Relaxed structures from a DFT study of interstitial H in amorphous Ga-Zn oxide (Ga:Zn = 2:1)

They can include metastable forms and reference structures, such as a clean host or a free molecule. Learned potentials proposed many of the starting structures, and made any amorphous part.

A periodic cell (Ga48HO96Zn24, charge +1), relaxed in HSE06:
169
Lattice="12.9038 0 0 0 12.9038 0 0 0 12.9038" pbc="T T T"
O 6.674 6.26 0.071
O 9.033 0.23 0.184
Ga 5.596 2.664 0.163
O 10.905 2.719 0.163
Zn 2.506 4.611 0.197
Ga 9.115 3.297 0.332
O 9.38 5.125 0.329
O 5.824 0.695 0.381
Ga 12.268 10.955 0.405
Ga 4.798 9.291 0.487
O 0.788 3.68 0.616
O 4.346 11.042 0.554
O 3.778 3.037 0.76
O 1.792 0.746 1.073
O 9.124 10.408 1.063
O 11.531 12.535 1.093
O 11.915 6.181 1.266
O 6.426 8.93 1.318
O 11.667 9.474 1.297
Ga 9.717 12.069 1.518
Ga 1.905 7.695 1.556
O 3.667 8.35 1.633
Ga 5.256 12.243 1.581
Ga 6.992 7.146 1.691
O 8.807 7.329 1.724
O 2.052 5.88 1.797
Ga 10.157 6.118 1.876
Zn 12.897 0.822 2.02
O 5.986 3.104 1.974
O 8.964 2.607 2.054
Zn 0.313 4.88 2.067
Ga 7.697 10.005 2.062
O 6.846 11.679 2.362
Ga 4.207 3.286 2.533
Ga 2.559 0.544 2.743
Zn 10.656 3.041 2.723
O 1.002 8.554 2.916
Ga 7.475 2.951 3.045
Ga 12.135 9.08 3.01
O 4.083 12.456 2.994
O 12.311 2.356 3.078
O 5.921 6.906 3.126
O 10.33 4.902 3.235
Ga 4.525 8.07 3.297
O 9.404 12.277 3.295
O 0.987 12.82 3.438
O 3.128 2.156 3.508
O 4.164 4.667 3.648
O 10.95 7.766 3.616
Zn 2.487 5.569 3.836
O 8.081 9.389 3.784
Ga 7.669 12.591 3.808
O 7.155 1.407 4.016
O 7.61 4.508 3.953
O 0.62 4.785 4.016
O 5.06 9.69 4.013
O 11.965 10.609 4.082
O 3.128 7.406 4.293
Zn 5.845 5.296 4.363
Zn 3.799 11.172 4.535
Ga 0.183 3.057 4.601
Ga 9.439 8.267 4.568
Zn 12.194 6.352 4.704
Ga 9.267 5.113 4.804
Ga 1.772 8.707 4.819
O 1.914 10.59 4.768
Zn 10.245 11.175 4.751
Ga 0.43 11.701 4.757
Ga 6.643 9.878 4.93
O 8.513 6.798 5.051
O 7.155 11.607 5.287
Ga 3.067 2.359 5.41
O 0.487 7.584 5.439
O 1.321 1.862 5.469
Zn 6.21 1.785 5.636
O 10.9 5.571 5.824
O 4.349 1.21 5.923
O 9.883 9.474 5.921
O 12.106 2.92 6.147
O 5.265 6.161 6.107
O 9.584 12.36 6.113
O 6.227 3.581 6.217
O 9.203 3.71 6.155
O 3.037 3.997 6.208
O 12.549 12.601 6.222
Zn 7.058 6.902 6.306
Zn 3.677 7.153 6.398
O 6.64 8.798 6.394
O 2.757 8.827 6.504
O 4.385 11.328 6.451
Ga 10.913 4.082 6.888
Ga 0.245 1.405 6.981
Ga 7.964 12.246 7.036
Zn 4.812 4.478 7.101
Ga 4.921 0.022 7.226
O 6.69 0.656 7.171
Ga 7.708 3.898 7.19
Ga 10.89 12.646 7.344
Zn 0.71 7.384 7.378
Ga 10.749 9.43 7.511
Ga 3.308 10.223 7.479
O 2.346 6.406 7.564
O 7.609 5.681 7.723
Ga 2.308 4.644 7.815
O 12.463 8.911 7.758
O 11.523 1.293 8.067
Ga 6.342 9.355 8.082
O 7.085 11.023 8.216
O 1.431 1.223 8.386
O 2.039 11.117 8.413
O 11.19 11.11 8.354
O 9.045 -0.001 8.575
O 0.794 4.037 8.563
Zn 0.308 10.472 8.602
O 10.877 4.265 8.725
O 4.588 9.361 8.661
O 7.81 3.074 8.795
O 3.84 4.124 8.777
O 4.404 0.104 8.931
O 12.652 6.656 9.047
O 10.147 8.568 9.084
O 7.248 8.188 9.24
Zn 2.491 12.775 9.288
Ga 8.283 1.434 9.395
Ga 7.165 6.274 9.367
Ga 12.429 4.932 9.538
Zn 1.424 2.553 9.733
Ga 11.301 1.658 9.829
Zn 9.25 4.065 9.806
Ga 11.822 8.059 9.813
Ga 7.138 11.527 10.03
Zn 10.316 11.597 10.142
O 5.625 5.845 10.157
Ga 8.704 8.845 10.22
O 0.091 9.449 10.34
O 9.632 2.225 10.462
O 8.511 5.682 10.498
Ga 4.518 9.654 10.491
O 8.678 10.657 10.493
O 7.16 0.44 10.593
Zn 4.765 0.972 10.56
Ga 4.053 4.094 10.6
O 12.547 2.697 10.655
O 11.394 0.118 10.801
O 5.748 10.878 10.922
O 5.184 2.726 11.246
O 2.433 3.253 11.175
O 2.89 10.045 11.151
H 11.843 10.101 11.238
O 2.973 0.344 11.255
O 12.411 5.195 11.427
O 11.276 7.753 11.594
Ga 1.322 9.331 11.683
Ga 5.229 6.526 11.786
O 4.873 8.331 11.816
O 11.171 10.547 11.817
O 8.655 8.134 11.895
O 3.824 5.396 11.955
Ga 8.426 6.341 12.208
Ga 12.397 3.545 12.273
Ga 7.479 0.807 12.408
Zn 10.78 0.856 12.417
Zn 2.773 11.717 12.385
Zn 2.472 1.834 12.533
O 7.546 2.668 12.53
Ga 12.438 6.735 12.491
O 1.14 7.768 12.72
Zn 10.139 9.043 12.874
O 1.084 10.768 12.86

A periodic cell (Ga48HO96Zn24, charge +1), relaxed in r2SCAN:
169
Lattice="12.9038 0 0 0 12.9038 0 0 0 12.9038" pbc="T T T"
Ga 5.627 2.69 0.083
O 9.538 5.044 0.113
O 6.673 6.21 0.069
O 9.038 0.182 0.174
O 10.959 2.653 0.228
Zn 2.489 4.609 0.169
O 5.806 0.698 0.309
Ga 9.131 3.299 0.254
Ga 12.231 10.863 0.282
Ga 4.803 9.296 0.439
O 4.336 11.044 0.503
O 3.801 3.032 0.712
O 0.803 3.713 0.664
O 1.769 0.744 1.004
O 9.091 10.342 1.102
O 11.544 12.472 1.088
O 6.388 8.892 1.332
O 11.693 9.424 1.304
O 12 6.251 1.375
O 8.785 7.189 1.52
Ga 1.905 7.746 1.468
Ga 9.741 11.994 1.493
Ga 5.249 12.257 1.518
O 3.689 8.326 1.584
Ga 6.971 7.096 1.683
O 2.048 5.928 1.788
O 6.025 3.1 1.929
Zn 12.86 0.762 1.988
O 8.987 2.632 2.001
Zn 0.318 4.894 2.133
Ga 7.643 9.993 2.071
Ga 10.326 6.442 2.176
O 6.818 11.682 2.337
Ga 4.249 3.24 2.491
Zn 10.721 3.136 2.55
Ga 2.535 0.527 2.664
O 1.081 8.697 2.818
O 4.075 12.463 2.939
O 12.319 2.336 3.047
Ga 7.523 2.978 3.013
Ga 12.146 9.063 3.025
O 10.367 4.939 3.249
O 5.928 6.892 3.163
Ga 4.541 8.087 3.246
O 9.409 12.23 3.279
O 3.104 2.141 3.445
O 10.721 7.879 3.435
O 0.991 12.747 3.388
O 4.228 4.627 3.621
Zn 2.589 5.543 3.693
O 7.972 9.329 3.785
Ga 7.677 12.601 3.764
O 7.178 1.424 3.989
O 7.66 4.505 3.99
O 4.995 9.707 3.997
O 0.777 4.693 4.069
O 12.003 10.581 4.131
O 3.086 7.455 4.268
Zn 5.89 5.241 4.379
Zn 3.84 11.278 4.517
Ga 0.213 2.943 4.58
Ga 9.36 8.308 4.608
Ga 1.774 8.795 4.67
Ga 9.385 5.129 4.832
Zn 10.296 11.203 4.753
Ga 0.444 11.716 4.793
Ga 6.575 9.896 4.929
O 1.983 10.621 4.905
O 8.57 6.772 5.15
O 0.148 7.954 5.069
O 7.117 11.626 5.247
O 1.325 1.713 5.437
Ga 3.078 2.191 5.35
Zn 12.893 6 5.38
Zn 6.189 1.767 5.594
O 4.363 1 5.778
O 11.131 5.574 5.9
H 12.668 8.439 5.873
O 9.827 9.505 5.935
O 5.145 6.141 6.087
O 9.589 12.367 6.088
O 12.197 2.92 6.186
O 6.22 3.559 6.218
O 3.119 3.78 6.22
O 9.28 3.783 6.199
Zn 3.494 7.022 6.242
Zn 6.98 6.875 6.269
O 12.536 12.56 6.266
O 6.585 8.768 6.356
O 4.415 11.186 6.441
O 1.686 6.097 6.714
O 2.489 8.621 6.715
Ga 0.24 1.344 6.998
Ga 10.993 4.08 6.964
Ga 7.947 12.258 6.978
O 6.669 0.665 7.141
Zn 4.816 4.45 7.132
Ga 7.727 3.898 7.176
Ga 4.948 12.821 7.194
O 12.502 9 7.285
Ga 3.252 10.137 7.45
Ga 10.781 12.653 7.447
Ga 10.73 9.411 7.515
Ga 2.166 4.538 7.609
O 7.485 5.669 7.696
Zn 0.883 7.587 7.723
Ga 6.315 9.347 8.047
O 11.525 1.295 8.1
O 7.028 11.039 8.141
O 2.015 11.142 8.315
O 1.468 1.253 8.376
Zn 0.261 10.514 8.435
O 11.195 11.072 8.374
O 9.033 0.037 8.495
O 0.753 4.06 8.595
O 4.554 9.308 8.629
O 3.688 4.473 8.721
O 7.844 3.096 8.793
O 10.891 4.322 8.795
O 4.403 0.102 8.886
O 12.706 6.771 9.137
O 10.206 8.519 9.083
O 7.238 8.176 9.186
Zn 2.497 12.758 9.267
Ga 8.315 1.45 9.392
Ga 7.136 6.261 9.372
Ga 12.441 5.011 9.585
Zn 1.418 2.559 9.745
Ga 11.322 1.643 9.879
Zn 9.25 4.097 9.883
Ga 11.771 8.094 10.031
Ga 7.178 11.534 9.963
O 0.253 9.313 10.061
O 5.591 5.799 10.171
Ga 8.688 8.83 10.184
O 8.719 10.649 10.342
Zn 10.524 11.393 10.314
O 7.165 0.442 10.549
Zn 4.789 1.015 10.496
O 9.649 2.236 10.486
Ga 4.036 4.209 10.545
O 8.503 5.737 10.481
Ga 4.535 9.667 10.457
O 12.58 2.67 10.704
O 11.436 0.093 10.821
O 5.796 10.864 10.87
O 2.445 3.299 11.147
O 2.901 10.088 11.076
O 2.999 0.368 11.207
O 5.172 2.794 11.153
O 12.489 5.194 11.468
Ga 1.293 9.379 11.555
O 11.202 7.643 11.699
Ga 5.245 6.523 11.808
O 4.888 8.335 11.774
O 11.096 10.431 11.845
O 8.598 8.157 11.862
O 3.78 5.457 11.961
Ga 12.406 3.53 12.314
Ga 8.516 6.353 12.269
Zn 2.755 11.736 12.336
Ga 7.495 0.771 12.384
Zn 10.823 0.796 12.454
Zn 2.496 1.847 12.486
O 7.547 2.634 12.47
Ga 12.463 6.717 12.564
O 1.141 7.804 12.646
Zn 10.102 9.061 12.843
O 1.08 10.776 12.767

A periodic cell (Ga48HO96Zn24, charge +1), relaxed in HSE06:
169
Lattice="12.9038 0 0 0 12.9038 0 0 0 12.9038" pbc="T T T"
Ga 5.626 2.678 0.088
O 9.518 5.039 0.102
O 6.676 6.221 0.059
O 9.03 0.183 0.19
O 10.944 2.659 0.218
Zn 2.489 4.596 0.153
O 5.811 0.692 0.316
Ga 9.123 3.3 0.262
Ga 12.234 10.876 0.276
Ga 4.807 9.292 0.439
O 4.354 11.039 0.492
O 3.804 3.028 0.715
O 0.784 3.735 0.65
O 1.751 0.771 1.03
O 9.085 10.348 1.107
O 11.542 12.476 1.088
O 6.391 8.898 1.333
O 11.692 9.454 1.309
O 11.984 6.251 1.368
O 8.785 7.184 1.531
Ga 1.902 7.751 1.468
Ga 9.744 11.992 1.494
Ga 5.249 12.251 1.519
O 3.68 8.345 1.588
Ga 6.974 7.105 1.669
O 2.048 5.938 1.781
O 6.019 3.087 1.933
Zn 12.853 0.768 2.008
O 8.976 2.647 2.008
Zn 0.323 4.911 2.125
Ga 7.643 9.997 2.076
Ga 10.325 6.454 2.187
O 6.813 11.68 2.345
Ga 4.247 3.229 2.49
Zn 10.7 3.143 2.577
Ga 2.532 0.527 2.671
O 1.068 8.682 2.823
O 4.062 12.448 2.925
Ga 7.513 2.974 3.02
Ga 12.142 9.081 3.018
O 12.297 2.342 3.065
O 5.914 6.894 3.132
Ga 4.539 8.093 3.24
O 10.35 4.951 3.253
O 9.403 12.224 3.276
O 10.726 7.892 3.436
O 0.993 12.757 3.405
O 3.123 2.128 3.453
O 4.217 4.62 3.609
Zn 2.589 5.55 3.675
O 7.977 9.327 3.785
Ga 7.677 12.597 3.766
O 7.181 1.418 3.99
O 7.646 4.495 4.004
O 5.006 9.698 4.006
O 0.773 4.694 4.066
O 12.006 10.585 4.135
O 3.087 7.463 4.262
Zn 5.876 5.256 4.352
Zn 3.839 11.262 4.513
Ga 0.203 2.952 4.585
Ga 9.364 8.307 4.61
Ga 1.771 8.792 4.668
Ga 9.373 5.132 4.835
Zn 10.295 11.207 4.753
Ga 0.446 11.714 4.795
Ga 6.586 9.89 4.931
O 1.978 10.613 4.892
O 8.57 6.776 5.147
O 0.161 7.95 5.09
O 7.131 11.616 5.245
O 1.321 1.736 5.441
Ga 3.076 2.196 5.355
Zn 12.89 6 5.376
Zn 6.189 1.757 5.597
O 4.357 1.008 5.783
O 11.13 5.569 5.893
H 12.684 8.436 5.887
O 9.84 9.498 5.933
O 5.153 6.14 6.072
O 9.591 12.363 6.095
O 12.193 2.922 6.192
O 6.224 3.536 6.241
O 3.12 3.775 6.236
O 9.277 3.792 6.2
Zn 3.497 7.022 6.235
Zn 6.985 6.879 6.28
O 12.544 12.563 6.264
O 6.59 8.772 6.363
O 4.405 11.194 6.447
O 1.701 6.098 6.724
O 2.504 8.626 6.717
Ga 0.236 1.345 6.995
Ga 10.988 4.084 6.958
Ga 7.949 12.253 6.98
O 6.663 0.643 7.131
Zn 4.819 4.45 7.12
Ga 7.726 3.892 7.179
Ga 4.939 12.828 7.19
O 12.508 8.999 7.289
Ga 10.741 9.412 7.511
Ga 3.262 10.136 7.457
Ga 10.778 12.654 7.45
Ga 2.178 4.546 7.621
O 7.478 5.66 7.699
Zn 0.901 7.593 7.726
O 11.525 1.288 8.102
Ga 6.325 9.35 8.051
O 7.047 11.032 8.148
O 2.025 11.131 8.327
O 1.45 1.263 8.38
Zn 0.267 10.507 8.44
O 11.198 11.073 8.365
O 9.033 0.039 8.49
O 0.767 4.083 8.612
O 4.565 9.305 8.628
O 3.697 4.475 8.727
O 7.862 3.083 8.786
O 10.901 4.338 8.784
O 4.39 0.137 8.873
O 12.715 6.782 9.139
O 10.214 8.525 9.078
O 7.25 8.174 9.179
Zn 2.491 12.77 9.244
Ga 8.326 1.445 9.4
Ga 7.139 6.263 9.369
Ga 12.441 5.028 9.577
Zn 1.4 2.575 9.75
Ga 11.326 1.636 9.879
Zn 9.259 4.097 9.865
Ga 11.774 8.097 10.025
Ga 7.188 11.527 9.967
O 0.252 9.314 10.067
O 5.597 5.812 10.165
Ga 8.696 8.823 10.178
O 8.721 10.637 10.344
Zn 10.528 11.387 10.31
Zn 4.764 1.023 10.496
O 9.658 2.237 10.477
Ga 4.035 4.201 10.546
O 8.501 5.733 10.47
Ga 4.541 9.648 10.456
O 7.191 0.429 10.558
O 12.574 2.659 10.715
O 11.421 0.094 10.824
O 5.794 10.856 10.845
O 2.908 10.046 11.086
O 2.992 0.357 11.21
O 5.171 2.792 11.161
O 2.455 3.285 11.151
O 12.472 5.196 11.459
Ga 1.289 9.368 11.557
O 11.217 7.657 11.693
Ga 5.246 6.519 11.8
O 4.9 8.33 11.779
O 11.099 10.44 11.848
O 8.616 8.144 11.851
O 3.785 5.453 11.951
Ga 12.387 3.536 12.31
Ga 8.509 6.345 12.253
Zn 2.773 11.703 12.308
Ga 7.495 0.768 12.388
Zn 10.809 0.797 12.457
Zn 2.494 1.83 12.491
O 7.544 2.626 12.482
Ga 12.455 6.714 12.561
O 1.132 7.802 12.652
Zn 10.1 9.076 12.837
O 1.077 10.775 12.75

A periodic cell (Ga48HO96Zn24, charge +1), relaxed in r2SCAN:
169
Lattice="12.9038 0 0 0 12.9038 0 0 0 12.9038" pbc="T T T"
O 6.664 6.292 0.04
Zn 2.434 4.736 0.146
O 8.971 0.178 0.203
Ga 5.541 2.707 0.159
O 10.86 2.668 0.212
Ga 12.133 10.885 0.2
Ga 9.072 3.265 0.345
O 9.357 5.095 0.328
Ga 12.283 7.726 0.252
O 5.776 0.744 0.397
O 0.66 3.932 0.474
Ga 4.817 9.384 0.472
O 4.31 11.12 0.587
O 3.703 3.125 0.74
O 1.845 0.737 1.029
O 11.494 12.431 1.078
O 11.792 9.274 1.236
O 6.473 8.986 1.256
O 9.167 10.408 1.301
O 11.868 6.361 1.405
Ga 2.014 7.781 1.628
Ga 9.696 12.136 1.601
Ga 5.238 12.304 1.62
Ga 6.996 7.183 1.659
O 8.812 7.371 1.684
O 3.751 8.417 1.66
O 2.042 5.96 1.82
Ga 10.092 6.09 1.851
Zn 12.895 0.664 1.952
O 5.926 3.18 1.952
Zn 0.281 5.005 2.032
O 8.912 2.561 2.062
Ga 7.635 10.043 2.179
O 6.845 11.74 2.382
Ga 4.134 3.398 2.513
Zn 10.672 2.983 2.629
Ga 2.562 0.594 2.748
O 12.3 2.22 2.982
Ga 7.416 2.97 3.026
O 1.031 8.61 2.977
O 4.087 12.512 3.048
O 5.973 6.955 3.129
Ga 12.149 9.088 3.064
O 10.273 4.837 3.166
Ga 4.585 8.121 3.324
O 9.406 12.364 3.37
O 1.015 12.765 3.402
O 3.105 2.217 3.5
O 4.097 4.763 3.65
O 10.983 7.813 3.743
Ga 7.656 12.644 3.847
O 7.541 4.554 3.892
O 8.055 9.4 3.86
O 7.06 1.436 3.998
O 0.579 4.685 3.95
Zn 2.387 5.632 3.952
O 5.092 9.771 3.986
O 11.941 10.656 4.025
Zn 5.798 5.332 4.347
O 3.201 7.456 4.308
Ga 0.169 2.937 4.502
Zn 3.788 11.208 4.544
Ga 9.426 8.282 4.629
Ga 9.206 5.085 4.732
Zn 12.18 6.303 4.716
O 1.925 10.574 4.826
Zn 10.25 11.186 4.789
Ga 0.443 11.69 4.768
Ga 1.799 8.681 4.855
O 8.503 6.789 5.045
Ga 6.62 9.917 4.999
O 7.149 11.645 5.317
O 1.325 1.794 5.434
Ga 3.049 2.366 5.415
O 0.758 7.235 5.36
Zn 6.155 1.775 5.638
O 10.855 5.47 5.736
O 4.304 1.188 5.949
O 12.046 2.748 6.032
O 9.11 3.606 6.016
O 9.832 9.491 5.983
O 5.254 6.15 6.117
O 9.601 12.365 6.132
O 6.196 3.564 6.22
O 2.998 4.021 6.187
O 12.556 12.539 6.24
Zn 7.053 6.874 6.3
Zn 3.68 7.135 6.448
O 6.577 8.766 6.4
O 4.431 11.298 6.448
O 2.73 8.793 6.575
Ga 10.832 3.911 6.704
Ga 0.262 1.337 6.965
Ga 7.968 12.256 7.049
Zn 4.796 4.474 7.102
O 6.68 0.666 7.181
Ga 7.705 3.822 7.183
Ga 4.921 0.005 7.251
O 12.633 9.034 7.261
Zn 0.783 7.404 7.355
Ga 10.866 12.583 7.425
Ga 10.873 9.362 7.474
Ga 3.329 10.222 7.489
O 7.616 5.617 7.685
O 2.392 6.399 7.686
Ga 2.286 4.621 7.822
O 11.592 1.209 8.127
Ga 6.344 9.337 8.095
O 7.11 10.999 8.226
O 1.503 1.245 8.346
O 11.253 11.028 8.386
O 2.071 11.149 8.399
O 0.741 3.983 8.521
O 10.784 4.163 8.508
Zn 0.377 10.394 8.463
O 9.068 12.867 8.561
O 4.603 9.391 8.701
O 7.878 3.033 8.806
O 3.833 4.074 8.759
O 12.559 6.687 8.89
O 4.436 0.027 8.975
O 7.298 8.103 9.147
O 10.322 8.498 9.081
Ga 12.276 4.947 9.229
Ga 7.161 6.182 9.333
Zn 2.49 12.778 9.322
Ga 8.369 1.401 9.42
Zn 1.443 2.542 9.737
Zn 9.356 4.003 9.824
Ga 11.412 1.46 9.908
Ga 11.911 7.986 9.996
Ga 7.241 11.51 10.038
O 5.602 5.844 10.149
Ga 8.768 8.759 10.066
O 0.328 9.249 10.135
Zn 10.56 11.25 10.258
Zn 4.745 1.057 10.51
O 9.747 2.153 10.486
O 8.505 5.59 10.468
Ga 4.549 9.786 10.513
O 8.742 10.547 10.472
O 7.214 0.425 10.596
Ga 4.051 4.175 10.587
O 12.695 2.37 10.831
O 11.391 12.831 10.909
O 11.685 4.871 11.043
O 5.893 10.853 11.009
O 2.407 3.373 11.149
O 2.955 0.457 11.234
O 5.161 2.779 11.238
O 2.95 10.276 11.168
H 11.555 5.835 11.396
O 11.45 7.278 11.623
Ga 1.381 9.501 11.592
Ga 5.211 6.601 11.764
O 8.685 8.036 11.753
O 4.823 8.397 11.81
O 11.079 10.177 11.814
O 3.803 5.481 11.949
Ga 12.279 3.515 12.192
Ga 8.408 6.269 12.165
Ga 7.429 0.805 12.418
Zn 10.702 0.828 12.412
Zn 2.43 1.939 12.496
O 7.517 2.671 12.502
Zn 2.702 11.908 12.487
O 0.975 10.938 12.713
O 1.199 8.062 12.843
Zn 9.654 9.309 12.753

A periodic cell (Ga48HO96Zn24, charge +1), relaxed in r2SCAN:
169
Lattice="12.9038 0 0 0 12.9038 0 0 0 12.9038" pbc="T T T"
O 6.677 6.301 0.03
Zn 2.431 4.755 0.097
O 8.965 0.177 0.208
Ga 5.527 2.716 0.169
O 10.852 2.655 0.214
Ga 12.131 10.872 0.202
Ga 9.066 3.259 0.341
O 9.368 5.086 0.316
Ga 12.331 7.69 0.276
O 5.772 0.753 0.409
O 0.673 3.87 0.48
Ga 4.82 9.376 0.49
O 4.312 11.115 0.6
O 3.693 3.141 0.737
O 1.857 0.728 1.042
O 11.496 12.419 1.083
O 11.797 9.247 1.241
O 6.487 8.983 1.26
O 9.179 10.4 1.314
O 11.903 6.323 1.421
Ga 2.045 7.729 1.646
Ga 9.695 12.132 1.603
Ga 5.237 12.306 1.627
O 2.071 5.924 1.709
Ga 7.021 7.183 1.655
O 8.846 7.361 1.672
O 3.763 8.415 1.688
Ga 10.119 6.061 1.838
Zn 0.002 0.639 1.962
O 5.903 3.227 1.954
O 8.895 2.562 2.059
Zn 0.375 4.98 2.055
Ga 7.64 10.047 2.184
O 6.849 11.742 2.382
Ga 4.097 3.474 2.506
Zn 10.664 2.965 2.622
Ga 2.575 0.614 2.763
O 12.281 2.185 2.99
Ga 7.398 2.984 3.014
O 1.033 8.531 3.009
O 6.003 6.949 3.131
Ga 12.169 9.078 3.067
O 4.095 12.523 3.063
O 10.27 4.819 3.163
Ga 4.604 8.1 3.344
O 9.405 12.374 3.372
O 1.036 12.77 3.426
O 3.104 2.249 3.497
O 4.074 4.792 3.699
O 11.028 7.803 3.784
Ga 7.654 12.657 3.844
O 7.542 4.555 3.9
O 8.078 9.398 3.862
O 7.042 1.444 3.986
O 0.586 4.651 3.978
O 5.111 9.764 3.992
O 11.948 10.654 4.012
Zn 5.801 5.334 4.358
Zn 2.388 5.551 4.413
O 3.249 7.449 4.364
Ga 0.14 2.91 4.505
Zn 3.783 11.184 4.529
Ga 9.453 8.278 4.636
Ga 9.214 5.079 4.729
Zn 12.211 6.29 4.732
O 1.922 10.531 4.802
Zn 10.257 11.188 4.784
Ga 0.456 11.67 4.77
Ga 1.827 8.633 4.87
O 8.521 6.789 5.04
Ga 6.641 9.918 4.998
O 7.151 11.651 5.312
Ga 3.034 2.435 5.402
O 0.882 7.089 5.401
O 1.331 1.814 5.45
Zn 6.154 1.809 5.63
O 10.868 5.461 5.735
O 4.294 1.303 6.006
O 12.024 2.715 6.037
O 9.112 3.605 6.018
O 9.845 9.486 5.991
O 2.924 4.146 6.129
O 5.267 6.176 6.149
O 9.605 12.356 6.133
O 6.195 3.6 6.22
O 12.569 12.523 6.241
Zn 7.078 6.887 6.298
O 6.579 8.775 6.406
O 4.391 11.356 6.438
Zn 3.748 7.217 6.546
O 2.719 8.819 6.614
Ga 10.836 3.904 6.707
Ga 0.267 1.321 6.969
Ga 7.96 12.273 7.041
Zn 4.807 4.509 7.116
O 6.67 0.684 7.163
Ga 7.711 3.836 7.183
O 12.648 9.019 7.226
Ga 4.9 0.055 7.252
Zn 0.828 7.415 7.405
Ga 10.863 12.572 7.432
Ga 10.887 9.346 7.481
Ga 3.333 10.263 7.503
O 7.652 5.634 7.679
Ga 2.291 4.672 7.849
O 2.458 6.449 7.783
O 11.603 1.187 8.136
Ga 6.359 9.351 8.104
O 7.096 11.023 8.217
O 1.509 1.252 8.347
O 11.263 11.014 8.388
O 2.06 11.163 8.415
O 0.749 4.007 8.514
O 10.793 4.161 8.511
Zn 0.378 10.382 8.455
O 9.062 12.883 8.549
O 3.836 4.048 8.733
O 4.611 9.412 8.702
O 7.875 3.043 8.806
O 12.574 6.693 8.914
O 4.43 0.03 8.982
O 10.34 8.494 9.097
Ga 12.277 4.951 9.24
O 7.322 8.124 9.151
Ga 7.192 6.204 9.324
Zn 2.481 12.787 9.345
Ga 8.365 1.41 9.421
Zn 1.437 2.55 9.73
Zn 9.361 4.003 9.824
Ga 11.409 1.454 9.913
Ga 11.919 7.986 10.028
Ga 7.243 11.524 10.031
O 5.622 5.868 10.116
Ga 8.787 8.778 10.086
O 0.338 9.249 10.139
Zn 10.573 11.24 10.271
O 8.749 10.568 10.443
Zn 4.737 1.052 10.524
O 9.746 2.154 10.485
O 8.525 5.599 10.462
Ga 4.553 9.798 10.523
O 7.213 0.435 10.598
Ga 4.058 4.163 10.571
O 12.691 2.375 10.823
O 11.393 12.827 10.916
O 5.902 10.863 11.009
O 2.406 3.386 11.134
O 11.691 4.865 11.055
O 5.162 2.776 11.239
O 2.954 10.295 11.17
O 2.944 0.472 11.251
H 11.563 5.826 11.413
Ga 1.391 9.509 11.6
Ga 5.228 6.607 11.739
O 11.467 7.272 11.653
O 8.705 8.039 11.763
O 4.824 8.403 11.816
O 11.071 10.16 11.826
O 3.827 5.479 11.907
Ga 12.278 3.502 12.204
Ga 8.422 6.27 12.16
Ga 7.422 0.808 12.423
Zn 10.701 0.815 12.42
Zn 2.406 1.964 12.512
O 7.508 2.673 12.504
Zn 2.699 11.922 12.509
O 0.972 10.946 12.718
Zn 9.714 9.231 12.831
O 1.225 8.08 12.858
